Relaxed crystal structures

Ni2CuB (C2/m), relaxed in r2SCAN:
{"group": "C2/m", "cell": {"a": 9.443, "b": 2.76, "c": 5.841, "beta": 93.58}, "sites": [["Ni", "4i", 0.0395, 0, 0.2989], ["Ni", "4i", 0.2314, 0, 0.6662], ["Cu", "4i", 0.3682, 0, 0.0328], ["B", "4i", 0.4062, 0, 0.4446]]}

CuNiSe2 (P-1), relaxed in r2SCAN:
{"group": "P-1", "cell": {"a": 3.969, "b": 6.118, "c": 6.204, "alpha": 102.28, "beta": 95.36, "gamma": 99.57}, "sites": [["Cu", "2i", 0.0038, 0.12, 0.2028], ["Ni", "2i", 0.3316, 0.531, 0.2342], ["Se", "2i", 0.1273, 0.2839, 0.8737], ["Se", "2i", 0.4307, 0.7419, 0.6083]]}

CuNiSe2 (P3m1), relaxed in r2SCAN:
{"group": "P3m1", "cell": {"a": 3.614, "c": 6.347}, "sites": [["Ni", "1a", 0, 0, 0], ["Se", "1b", "1/3", "2/3", 0.1919], ["Cu", "1b", "1/3", "2/3", 0.5567], ["Se", "1c", "2/3", "1/3", 0.757]]}
